Relaxed structures: I-43d Bi4Ge3O12(100) on I4/m XeIF7(001)

1 cell of Bi4Ge3O12(100) on 2 of XeIF7(001), with [001] along [110]; the film is strained by +0.2% and +0.2% in the plane and +0.1% along its normal. The learned potential PET-MAD placed the film on the substrate, for up to three pairs of terminations. DFT then relaxed up to 6 Å on each side of the interface, with the rest of the substrate held and the rest of the film rigid, and the same atoms of each slab alone.

The interface (28 Bi, 112 F, 21 Ge, 16 I, 84 O and 16 Xe atoms), relaxed in r2SCAN+rVV10:
277
Lattice="7.4152 7.4152 0 -7.4152 7.4152 0 0 0 57.6" pbc="T T F"
F -3.686 3.703 6.608
F -3.686 11.119 6.608
F -1.879 3.153 8.179
F 1.909 4.251 8.162
F -3.154 5.51 8.181
F 4.261 5.51 8.181
F -4.24 9.299 8.158
F 3.175 9.299 8.158
F -1.879 10.569 8.179
F 1.909 11.667 8.162
I -3.697 3.696 8.464
I -3.697 11.111 8.464
F -4.499 5.555 10.748
F 2.916 5.555 10.748
F 1.885 2.906 10.752
Xe 0.021 3.707 10.761
F -1.839 4.513 10.755
Xe -3.694 7.415 10.773
Xe 3.721 7.415 10.773
F -2.893 9.276 10.761
F 4.522 9.276 10.761
F 1.885 10.322 10.752
Xe 0.021 11.122 10.761
F -1.839 11.928 10.755
F -7.41 7.414 11.983
F 0.005 7.414 11.983
I -3.705 3.711 12.961
I 3.71 3.711 12.961
F -1.883 3.225 13.281
F 1.885 4.188 13.277
F -3.228 5.534 13.288
F 4.188 5.534 13.288
F -4.187 9.302 13.274
F 3.228 9.302 13.274
F -1.883 10.64 13.281
F 1.885 11.604 13.277
F 0.473 1.823 13.526
F -0.48 5.593 13.528
F -5.59 6.947 13.53
F 1.825 6.947 13.53
F -1.819 7.892 13.517
F 5.596 7.892 13.517
F 0.473 9.238 13.526
F -0.48 13.009 13.528
I 0 0 13.861
I 0 7.415 13.861
F -3.708 3.708 14.822
F 3.708 3.708 14.822
F -0.789 1.83 16.056
Xe 0 3.708 16.056
F 0.789 5.586 16.056
F -1.83 6.626 16.056
F 5.586 6.626 16.056
Xe -3.708 7.415 16.056
Xe 3.708 7.415 16.056
F -5.586 8.204 16.056
F 1.83 8.204 16.056
F -0.789 9.245 16.056
Xe 0 11.123 16.056
F 0.789 13.001 16.056
F -3.708 3.708 17.29
F 3.708 3.708 17.29
I 0 0 18.25
I 0 7.415 18.25
F 0.48 1.808 18.577
F -0.48 5.608 18.577
F -5.607 6.935 18.577
F 1.808 6.935 18.577
F -1.808 7.895 18.577
F 5.607 7.895 18.577
F 0.48 9.223 18.577
F -0.48 13.023 18.577
F -1.9 3.228 18.802
F 1.9 4.188 18.802
F -3.228 5.515 18.802
F 4.188 5.515 18.802
F -4.188 9.315 18.802
F 3.228 9.315 18.802
F -1.9 10.643 18.802
F 1.9 11.603 18.802
I -3.708 3.708 19.129
I 3.708 3.708 19.129
F 0 0 20.09
F 0 7.415 20.09
F 1.878 2.918 21.324
Xe 0 3.708 21.324
F -1.878 4.497 21.324
F -4.497 5.537 21.324
F 2.918 5.537 21.324
Xe -3.708 7.415 21.324
Xe 3.708 7.415 21.324
F -2.918 9.293 21.324
F 4.497 9.293 21.324
F 1.878 10.334 21.324
Xe 0 11.123 21.324
F -1.878 11.912 21.324
F 0 0 22.558
F 0 7.415 22.558
I -3.708 3.708 23.519
I 3.708 3.708 23.519
F 1.894 4.189 23.846
F 4.194 5.522 23.833
F 3.227 9.306 23.829
F 1.897 11.601 23.848
F -1.896 3.227 23.856
F -3.234 5.512 23.873
F -4.181 9.316 23.867
F -1.897 10.647 23.85
F 0.488 1.823 24.072
F -0.497 5.603 24.082
F 1.799 6.918 24.062
F -5.595 6.953 24.089
F -1.819 7.896 24.089
F 5.613 7.916 24.058
F 0.469 9.227 24.073
F -0.468 13.027 24.079
I 0.008 0.011 24.403
I -0.009 7.415 24.403
F 3.714 3.725 25.373
F 3.7 11.103 25.374
F 5.589 6.622 26.49
Xe 3.723 7.405 26.47
F 1.848 8.178 26.498
F -0.813 1.846 26.597
Xe -0.006 3.701 26.613
F 0.778 5.572 26.598
F -0.692 9.243 26.61
Xe 0.03 11.132 26.599
F 0.767 13.018 26.588
F -5.596 8.252 26.721
F -1.818 6.766 26.75
Xe -3.706 7.545 26.794
I 0.231 7.411 28.748
I 7.206 7.405 28.788
F 1.988 6.709 28.924
F 5.392 7.941 29.013
F 0.921 9.171 28.979
F -0.799 13.021 29.007
F 0.264 1.771 29.22
F -0.469 5.688 29.175
F -5.879 6.8 29.21
F -1.468 8.108 29.255
O -4.178 9.335 29.373
F 7.068 7.337 30.645
F 0.428 7.442 30.597
Ge -4.071 9.163 31
O 3.102 10.484 31.651
O -5.037 6.223 32
O -2.642 9.06 31.964
O -5.377 9.148 32.159
Bi -0.67 10.21 32.179
Bi -1.797 6.585 32.334
O -1.897 11.962 32.281
Ge 2.639 11.949 32.487
O -0.269 5.196 32.806
O 5.045 7.28 32.837
Bi -6.489 7.562 33
O -0.684 2.229 33.068
O -0.361 8.039 33.158
Bi 4.477 9.328 33.192
O 1.088 11.512 33.275
O -3.264 4.758 33.414
Ge 5.198 5.684 33.548
Ge -0.261 3.772 33.796
O -2.339 7.054 34.309
O -1.155 10.162 34.268
O 3.731 5.21 34.443
O 1.301 3.964 34.584
Bi 1.805 6.403 34.58
Bi -4.176 10.26 34.626
Ge -1.231 8.406 34.835
O -0.942 13.129 34.81
O -5.671 8.493 34.903
O 3.215 8.114 34.951
O -1.422 3.873 35.138
O -5.634 5.887 35.441
Bi 0.492 11.517 35.368
Bi -3.146 5.233 35.537
O 3.08 10.777 35.495
O 0.127 7.835 35.848
O -2.585 8.968 35.965
Ge -5.896 7.401 36.29
Ge 3.341 9.252 36.294
O 2.828 3.164 36.716
O 2.07 6.086 36.683
O -0.052 0.301 37.014
O 4.927 8.959 37.011
Bi -0.671 2.778 37.164
Bi 5.545 6.483 37.165
O -2.118 4.373 37.608
Ge 2.437 4.629 37.599
O -4.721 7.49 37.586
O 2.181 9.185 37.589
O -0.423 12.303 37.611
Bi 0.584 7.742 38.033
Bi -3.128 8.936 38.035
O -1.893 7.12 38.186
O -0.649 9.557 38.185
O 0.967 4.274 38.496
O 3.904 4.99 38.498
Ge -2.203 5.549 38.909
Ge -0.339 11.128 38.911
O -0.82 2.351 39.303
O 5.686 6.915 39.301
O -3.768 5.296 39.662
O 1.225 11.382 39.664
Bi -5.59 6.482 39.799
Bi 3.047 10.193 39.799
O -1.055 5.393 40.228
O -4.216 8.122 40.207
Ge 6.143 8.339 40.22
O 1.67 8.555 40.209
O -1.486 11.284 40.232
Bi 0.583 4.02 40.64
Bi 4.289 5.242 40.641
O 3.103 3.419 40.775
O 1.772 5.842 40.775
O 0.155 0.47 41.134
O 4.717 8.792 41.137
Ge 1.518 7.406 41.528
Ge -4.06 9.269 41.527
O -5.334 6.097 41.94
O 2.792 10.575 41.941
O -0.052 7.716 42.254
O -2.489 8.959 42.251
Bi -1.87 6.483 42.406
Bi -0.671 10.193 42.404
O 2.695 7.49 42.826
O -5.234 9.185 42.829
O -2.118 11.789 42.849
Ge 2.437 12.044 42.839
O -0.423 4.888 42.852
Bi -6.831 7.742 43.273
Bi 4.287 8.936 43.275
O -0.649 2.142 43.425
O 5.523 7.12 43.426
O -3.512 4.99 43.738
O 0.967 11.689 43.736
Ge -0.306 3.719 44.139
Ge 5.215 5.548 44.146
O -0.77 9.739 44.496
O -1.778 6.925 44.587
O 1.285 3.982 44.786
O 3.718 5.276 45.016
Bi -4.333 10.14 44.996
Bi 1.915 6.514 45.082
O -5.682 8.436 45.315
O -1.378 3.887 45.535
Ge -1.216 8.337 45.471
O -1.109 12.765 45.535
O 3.485 8.017 45.615
O -5.647 5.764 45.85
Bi -3.166 5.251 45.867
Bi 0.701 11.304 45.873
O 3.075 10.77 45.989
O 0.344 8.046 46.238
O -2.587 9.034 46.334
Ge -5.819 7.311 46.682
Ge 3.464 9.276 46.899
O 2.474 2.924 47.029
O 1.883 5.947 47.167
O 0.048 0.345 47.381
Bi -0.294 2.611 47.362
Bi 5.408 6.134 47.446
O 5.057 9.36 47.636
O -4.459 7.155 47.73
O -1.578 6.99 47.919
Ge 2.355 4.413 47.985
O 2.197 9.058 48.041
O -0.447 12.266 48.114
O 4.038 4.722 48.432
Bi 0.553 7.6 48.356
Bi -2.918 8.489 48.372
O -0.673 9.551 48.606
O 0.893 3.994 48.846
Ge -0.616 11.082 49.411
O -0.719 11.406 51.003

The strained slab of I-43d Bi4Ge3O12(100) alone (28 Bi, 21 Ge and 84 O atoms), relaxed in r2SCAN+rVV10:
133
Lattice="7.4152 7.4152 0 -7.4152 7.4152 0 0 0 35.84" pbc="T T F"
O -4.365 9.208 7.133
Ge -4.07 9.124 8.731
O 3.084 10.444 9.434
O -2.568 9.001 9.586
O -5.088 6.202 9.701
Bi -0.653 10.219 9.898
Bi -1.757 6.593 10.035
O -5.27 9.166 10.018
O -1.893 11.961 10.009
Ge 2.622 11.946 10.216
O -0.244 5.202 10.576
O 5.08 7.289 10.574
Bi -6.507 7.611 10.698
O -0.647 2.227 10.758
O -0.324 8.03 10.856
Bi 4.481 9.342 10.943
O 1.078 11.503 11.017
O -3.274 4.771 11.125
Ge 5.208 5.685 11.277
Ge -0.246 3.754 11.529
O -2.348 7.07 11.986
O -1.163 10.137 11.979
O 3.734 5.203 12.159
O 1.301 3.945 12.344
Bi 1.8 6.397 12.31
Bi -4.176 10.245 12.352
Ge -1.232 8.394 12.55
O -0.934 13.121 12.545
O -5.702 8.45 12.622
O 3.2 8.121 12.671
O -1.448 3.809 12.838
Bi 0.488 11.501 13.108
Bi -3.144 5.223 13.246
O -5.618 5.843 13.216
O 3.083 10.773 13.235
O 0.117 7.809 13.565
O -2.586 8.933 13.694
Ge -5.905 7.372 14.022
Ge 3.337 9.243 14.026
O 2.825 3.145 14.449
O 2.071 6.074 14.413
O -0.059 0.285 14.742
O 4.92 8.943 14.739
Bi -0.678 2.762 14.892
Bi 5.539 6.468 14.893
O -2.124 4.357 15.336
Ge 2.43 4.613 15.327
O -4.727 7.475 15.314
O 2.175 9.17 15.317
O -0.429 12.287 15.339
Bi 0.577 7.726 15.761
Bi -3.135 8.92 15.763
O -1.899 7.104 15.914
O -0.655 9.542 15.913
O 0.961 4.258 16.224
O 3.897 4.974 16.226
Ge -2.21 5.533 16.637
Ge -0.345 11.112 16.639
O -0.826 2.335 17.031
O 5.679 6.899 17.029
O -3.774 5.281 17.39
O 1.219 11.366 17.392
Bi -5.597 6.466 17.527
Bi 3.04 10.177 17.527
O -4.222 8.106 17.935
Ge 6.136 8.324 17.948
O 1.663 8.54 17.937
O -1.062 5.377 17.956
O -1.492 11.268 17.96
Bi 0.577 4.004 18.368
Bi 4.282 5.226 18.369
O 3.096 3.403 18.503
O 1.765 5.826 18.503
O 0.148 0.454 18.862
O 4.71 8.776 18.865
Ge 1.511 7.39 19.256
Ge -4.066 9.254 19.255
O -5.341 6.081 19.668
O 2.786 10.559 19.67
O -0.059 7.7 19.982
O -2.495 8.943 19.979
Bi -1.877 6.468 20.134
Bi -0.678 10.177 20.132
O -0.429 4.872 20.58
O 2.688 7.475 20.554
O -5.241 9.17 20.557
O -2.124 11.773 20.577
Ge 2.43 12.029 20.567
Bi -6.838 7.726 21.001
Bi 4.281 8.92 21.003
O -0.655 2.127 21.153
O 5.516 7.104 21.154
O -3.518 4.974 21.466
O 0.961 11.674 21.464
Ge -0.313 3.703 21.867
Ge 5.208 5.532 21.874
O -0.776 9.723 22.224
O -1.785 6.909 22.315
O 1.279 3.967 22.514
O 3.711 5.26 22.744
Bi -4.34 10.124 22.724
Bi 1.908 6.498 22.81
O -5.688 8.42 23.043
Ge -1.223 8.322 23.199
O -1.384 3.872 23.263
O 3.479 8.001 23.343
O -1.115 12.749 23.263
Bi -3.173 5.235 23.595
O -5.654 5.748 23.578
Bi 0.695 11.288 23.601
O 3.069 10.754 23.717
O 0.338 8.03 23.966
O -2.593 9.019 24.062
Ge -5.826 7.295 24.41
Ge 3.458 9.26 24.627
O 2.468 2.908 24.757
O 1.876 5.932 24.895
O 0.042 0.329 25.109
Bi -0.301 2.595 25.09
Bi 5.401 6.118 25.174
O 5.051 9.344 25.364
O -4.466 7.14 25.458
O -1.585 6.974 25.648
Ge 2.348 4.397 25.713
O 2.191 9.042 25.769
O -0.454 12.251 25.842
Bi 0.546 7.584 26.084
Bi -2.924 8.473 26.1
O 4.032 4.706 26.16
O -0.679 9.535 26.334
O 0.886 3.978 26.574
Ge -0.622 11.066 27.139
O -0.726 11.39 28.731
